Relaxed surfaces of La4ThTe3O5 (P4/nmm)

Miller indices refer to the conventional cell with roughly a = 4.1 Å, c = 34.1 Å. A slab's termination, or an adsorbate's site, needn't be the most stable one. Unless it was free, the lattice is the bulk crystal's, which may come from another functional.

A (001) slab (8 La, 10 O, 6 Te and 2 Th atoms), relaxed in r2SCAN:
26
Lattice="4.1279 0 0 0 4.1279 0 0 0 47.5684" pbc="T T F"
Te 3.096 3.096 7.752
Th 1.032 1.032 9.345
O 3.096 1.032 10.635
O 1.032 3.096 10.635
La 3.096 3.096 11.817
Te 1.032 1.032 13.912
La 3.096 3.096 16.005
O 3.096 1.032 17.203
O 1.032 3.096 17.203
La 1.032 1.032 18.401
Te 3.096 3.096 20.494
La 1.032 1.032 22.586
O 3.096 1.032 23.784
O 1.032 3.096 23.784
La 3.096 3.096 24.982
Te 1.032 1.032 27.075
La 3.096 3.096 29.168
O 3.096 1.032 30.366
O 1.032 3.096 30.366
La 1.032 1.032 31.564
Te 3.096 3.096 33.656
La 1.032 1.032 35.751
O 3.096 1.032 36.933
O 1.032 3.096 36.933
Th 3.096 3.096 38.223
Te 1.032 1.032 39.816

A (102) slab (24 La, 30 O, 18 Te and 6 Th atoms), relaxed in r2SCAN with the first 29 atoms held:
78
Lattice="4.1279 0 0 0 35.1668 0 0 0 27.6156" pbc="T T F"
La 3.096 9.94 11.833
La 3.096 27.267 11.771
O 3.096 19.229 11.953
O 1.032 11.093 12.111
La 1.032 20.382 12.231
La 1.032 3.055 12.293
O 3.096 4.219 12.574
Te 3.096 13.822 12.77
La 3.096 31.338 12.754
O 1.032 32.502 13.035
La 1.032 24.454 13.215
Te 1.032 7.417 13.347
O 3.096 25.618 13.496
Th 3.096 17.483 13.654
Te 3.096 0.535 13.808
O 1.032 18.744 13.959
O 3.096 10.608 14.117
Te 1.032 28.818 14.268
Th 1.032 11.869 14.422
O 1.032 3.734 14.58
Te 3.096 21.935 14.729
La 3.096 4.898 14.861
O 3.096 32.017 15.041
Te 1.032 15.53 15.306
La 1.032 33.181 15.322
O 1.032 25.134 15.502
La 3.096 8.971 15.845
La 3.096 26.297 15.783
O 3.096 18.26 15.965
La 3.096 10.905 8.1
O 3.096 19.776 8.067
La 1.032 20.859 8.228
O 1.032 11.855 8.316
La 1.032 3.815 8.511
O 3.096 4.817 8.577
Te 3.096 15.018 8.551
La 3.096 32.076 8.979
O 1.032 33.069 9.042
Te 1.032 8.435 9.311
La 1.032 25.464 9.292
O 3.096 26.345 9.515
Te 3.096 1.47 9.77
Th 3.096 18.15 9.78
O 1.032 19.369 9.894
O 3.096 11.725 10.151
Te 1.032 29.703 10.232
Th 1.032 13.017 10.327
Te 3.096 22.744 10.251
O 1.032 4.723 10.556
La 3.096 5.886 10.724
O 3.096 32.981 11.021
La 1.032 34.151 11.213
Te 1.032 16.358 11.371
O 1.032 26.043 11.47
O 1.032 10.186 16.141
La 1.032 2.087 16.418
La 1.032 19.446 16.408
O 3.096 3.273 16.6
Te 3.096 13.041 16.68
La 3.096 30.366 16.898
O 1.032 31.557 17.064
Te 1.032 6.555 17.338
La 1.032 23.46 17.419
O 3.096 24.722 17.539
Th 3.096 16.513 17.595
Te 3.096 34.804 17.836
O 1.032 17.486 17.865
O 3.096 10.168 18.231
Th 1.032 11.163 18.235
Te 1.032 27.946 18.273
Te 3.096 21.05 18.479
O 1.032 3.201 18.578
La 3.096 4.183 18.64
O 3.096 31.461 19.049
La 1.032 32.443 19.113
O 1.032 24.607 19.537
Te 1.032 14.202 19.615
La 3.096 25.574 19.592

A (101) slab (24 La, 30 O, 18 Te and 6 Th atoms), relaxed in r2SCAN with the first 30 atoms held:
78
Lattice="4.1279 0 0 0 34.4323 0 0 0 27.7508" pbc="T T F"
O 1.032 5.67 11.591
La 3.096 6.858 11.735
La 1.032 25.595 11.918
O 3.096 26.783 12.062
La 3.096 11.018 12.237
O 1.032 12.195 12.379
Te 1.032 30.051 12.456
Te 3.096 14.983 12.716
O 3.096 33.319 12.851
La 1.032 0.075 12.994
Th 3.096 18.722 13.167
O 1.032 20.01 13.323
La 1.032 4.234 13.497
O 3.096 5.422 13.64
Te 3.096 23.269 13.716
Te 1.032 8.689 14.035
O 1.032 26.536 14.111
La 3.096 27.724 14.254
O 3.096 11.948 14.428
Th 1.032 13.236 14.584
La 3.096 31.883 14.756
O 1.032 33.071 14.9
Te 1.032 16.975 15.035
Te 3.096 1.907 15.295
O 3.096 19.763 15.372
La 1.032 20.94 15.514
O 1.032 5.175 15.689
La 3.096 6.363 15.833
La 1.032 25.1 16.016
O 3.096 26.288 16.16
La 1.032 25.814 8.048
O 3.096 26.776 7.979
La 3.096 11.505 8.421
Te 3.096 15.604 8.356
O 1.032 12.472 8.534
Te 1.032 30.476 8.612
O 3.096 33.832 8.806
La 1.032 0.258 8.944
O 1.032 19.823 9.1
Th 3.096 18.809 9.253
La 1.032 4.865 9.507
O 3.096 5.786 9.582
Te 3.096 23.582 9.628
Te 1.032 9.199 9.911
O 1.032 26.921 9.972
La 3.096 28.197 9.951
O 3.096 12.572 10.366
Th 1.032 13.856 10.398
La 3.096 32.219 10.611
Te 3.096 2.444 10.791
O 1.032 33.543 10.818
Te 1.032 17.261 11.083
O 3.096 20.109 11.161
La 1.032 21.335 11.214
La 3.096 10.623 16.537
O 1.032 11.849 16.59
Te 3.096 14.697 16.668
O 3.096 32.848 16.932
Te 1.032 29.514 16.96
La 1.032 34.171 17.139
Th 3.096 18.102 17.353
O 1.032 19.385 17.385
La 1.032 3.761 17.799
O 3.096 5.037 17.778
Te 3.096 22.759 17.84
Te 1.032 8.376 18.123
O 1.032 26.172 18.169
La 3.096 27.093 18.244
Th 1.032 13.149 18.498
O 3.096 12.135 18.651
La 3.096 31.7 18.807
O 1.032 32.558 18.945
Te 3.096 1.482 19.139
O 3.096 19.486 19.216
La 1.032 20.453 19.329
Te 1.032 16.354 19.395
La 3.096 6.144 19.703
O 1.032 5.182 19.772

A (111) slab (32 La, 40 O, 24 Te and 8 Th atoms), relaxed in r2SCAN with the first 44 atoms held:
104
Lattice="5.8377 0 0 2.9189 34.3084 0 0 0 29.0621" pbc="T T F"
La 5.838 32.495 12.081
La 5.838 0.572 12.284
Te 2.919 2.659 12.462
O 4.378 20.455 12.517
O 7.297 20.455 12.517
La 5.838 4.745 12.641
La 2.919 7.131 12.844
Te 5.838 9.217 13.022
O 4.378 27.004 13.076
O 7.297 27.004 13.076
La 2.919 11.306 13.201
Th 5.838 13.78 13.412
Te 2.919 15.286 13.541
O 4.378 33.563 13.637
O 7.297 33.563 13.637
Te 5.838 17.533 13.733
Th 2.919 19.038 13.861
La 5.838 21.512 14.072
O 1.459 5.814 14.197
O 4.378 5.814 14.197
Te 2.919 23.601 14.251
La 5.838 25.687 14.429
La 2.919 28.073 14.632
O 1.459 12.364 14.756
O 4.378 12.364 14.756
Te 5.838 30.16 14.811
La 2.919 32.246 14.989
La 2.919 0.324 15.193
Te 5.838 2.41 15.371
O 4.378 20.206 15.426
O 7.297 20.206 15.426
La 2.919 4.497 15.549
La 5.838 6.883 15.753
Te 2.919 8.969 15.931
O 4.378 26.756 15.985
O 7.297 26.756 15.985
La 5.838 11.058 16.109
Th 2.919 13.532 16.32
Te 5.838 15.037 16.449
O 4.378 33.315 16.545
O 7.297 33.315 16.545
Te 2.919 17.285 16.641
Th 5.838 18.79 16.769
La 2.919 21.264 16.981
O 4.435 34.075 8.096
O 4.351 6.335 8.672
Te 5.86 30.614 8.866
La 2.923 28.673 9.14
La 3.114 32.786 9.157
O 1.806 12.899 9.292
La 2.776 0.878 9.432
Te 5.832 2.92 9.516
La 3.09 4.987 9.755
Te 2.908 19.032 9.781
La 5.663 7.41 9.976
Te 2.922 9.545 10.113
La 6.104 11.628 10.248
O 4.273 27.39 10.238
O 7.411 27.391 10.238
Te 5.761 15.782 10.354
Th 2.84 14.125 10.619
O 7.304 33.825 10.578
O 4.388 33.81 10.801
Te 5.835 23.467 10.961
O 1.462 6.093 11.136
Th 5.829 19.138 11.193
O 4.382 6.067 11.369
La 2.914 21.902 11.369
La 2.922 26.026 11.53
O 4.397 12.732 11.666
La 5.84 28.336 11.69
O 1.422 12.697 11.919
Te 2.937 30.467 11.858
O 1.466 5.577 17.002
Te 5.837 23.371 16.972
O 4.378 5.551 17.207
O 4.347 12.196 17.523
La 2.919 25.482 17.454
O 1.513 12.193 17.631
La 5.838 27.773 17.56
Te 2.936 29.952 17.696
La 6.011 31.986 17.891
La 5.662 0.079 18.1
O 4.405 19.925 18.168
O 7.263 19.924 18.172
Te 2.91 2.135 18.269
La 6.037 4.288 18.455
La 2.766 6.733 18.602
Te 5.807 8.678 18.752
O 4.505 26.388 18.843
O 7.169 26.387 18.842
La 3.216 11.093 19.186
Th 5.832 13.5 19.166
O 7.291 33.088 19.206
Te 5.803 16.861 19.542
O 1.532 5.373 19.71
Th 2.902 18.644 19.834
Te 2.875 14.303 19.929
La 5.837 25.031 19.896
Te 2.916 23.218 20.011
O 5.087 11.802 20.124
La 5.825 20.834 20.056
O 4.284 19.681 20.983
O 7.351 19.666 20.988

A (103) slab (24 La, 30 O, 18 Te and 6 Th atoms), relaxed in r2SCAN with the first 30 atoms held:
78
Lattice="4.1279 0 0 0 36.358 0 0 0 28.1877" pbc="T T F"
O 1.032 8.503 11.783
Te 1.032 27.288 12.002
Te 3.096 34.18 12.304
O 3.096 16.607 12.524
Te 1.032 4.714 12.606
Te 3.096 11.143 12.739
O 1.032 23.49 12.822
La 1.032 17.722 12.928
O 3.096 30.383 13.124
La 3.096 24.616 13.23
O 1.032 0.917 13.425
La 1.032 31.508 13.531
O 3.096 7.8 13.724
La 3.096 2.043 13.833
Th 3.096 14.684 14.022
Th 1.032 9.02 14.165
La 1.032 21.661 14.355
O 1.032 15.904 14.464
La 3.096 28.554 14.656
O 3.096 22.787 14.762
La 1.032 35.446 14.958
O 1.032 29.68 15.064
La 3.096 5.982 15.26
O 3.096 0.214 15.366
Te 1.032 12.561 15.448
Te 3.096 18.99 15.582
O 1.032 7.097 15.664
Te 1.032 25.882 15.884
Te 3.096 32.774 16.185
O 3.096 15.201 16.405
Te 3.096 21.426 8.155
Te 3.096 12.759 8.736
Te 3.096 35.428 8.683
O 3.096 17.687 8.793
La 1.032 18.942 8.99
O 1.032 24.922 9.086
O 3.096 31.74 9.3
La 3.096 25.731 9.47
La 1.032 32.944 9.578
O 1.032 2.464 9.688
O 3.096 9.494 9.917
La 3.096 3.261 10.084
Th 1.032 10.746 10.245
Th 3.096 15.984 10.217
La 1.032 22.867 10.405
O 1.032 17.088 10.552
La 3.096 30.076 10.812
O 3.096 24.073 10.886
La 1.032 0.397 10.973
O 1.032 31.085 11.202
La 3.096 7.665 11.358
O 3.096 1.593 11.496
Te 1.032 13.882 11.622
Te 3.096 20.23 11.82
Te 1.032 3.475 16.367
Te 3.096 9.823 16.566
O 1.032 22.111 16.692
La 1.032 16.039 16.829
O 3.096 28.977 16.986
La 3.096 23.307 17.215
O 1.032 35.989 17.302
La 1.032 29.986 17.375
O 3.096 6.616 17.635
La 3.096 0.838 17.782
Th 3.096 12.958 17.943
Th 1.032 7.72 17.97
La 1.032 20.443 18.104
O 1.032 14.211 18.271
O 3.096 21.241 18.499
La 3.096 27.118 18.61
La 1.032 34.331 18.717
O 1.032 28.323 18.887
O 3.096 35.14 19.101
La 3.096 4.762 19.198
O 1.032 6.017 19.395
Te 1.032 10.946 19.451
Te 1.032 24.634 19.505
Te 1.032 2.278 20.033
